Relaxed crystal structures

Mg3Co4Ge4 (Immm), no spin, relaxed in r2SCAN:
{"group": "Immm", "cell": {"a": 12.386, "b": 6.673, "c": 3.852}, "sites": [["Mg", "2d", 0.5, 0, 0.5], ["Mg", "4e", 0.1271, 0, 0], ["Co", "8n", 0.3225, 0.1941, 0], ["Ge", "4f", 0.2187, 0.5, 0], ["Ge", "4h", 0, 0.1971, 0.5]]}

Mg4Co5Si3 (Amm2), relaxed in r2SCAN:
{"group": "Amm2", "cell": {"a": 7.771, "b": 4.893, "c": 8.357}, "sites": [["Mg", "4c", 0.1884, 0, 0.337], ["Mg", "4c", 0.32, 0, 0.6661], ["Co", "4d", 0, 0.2579, 0.0795], ["Co", "4e", 0.5, 0.2509, 0.9166], ["Co", "2b", 0.5, 0, 0.1756], ["Si", "4c", 0.2492, 0, 0.0149], ["Si", "2a", 0, 0, 0.8236]]}

MgNiGe (Cmcm), relaxed in r2SCAN:
{"group": "Cmcm", "cell": {"a": 5.091, "b": 8.402, "c": 8.135}, "sites": [["Mg", "8f", 0, 0.3382, 0.0706], ["Ni", "8g", 0.2461, 0.0694, 0.25], ["Ge", "4a", 0, 0, 0], ["Ge", "4c", 0, 0.8019, 0.25]]}
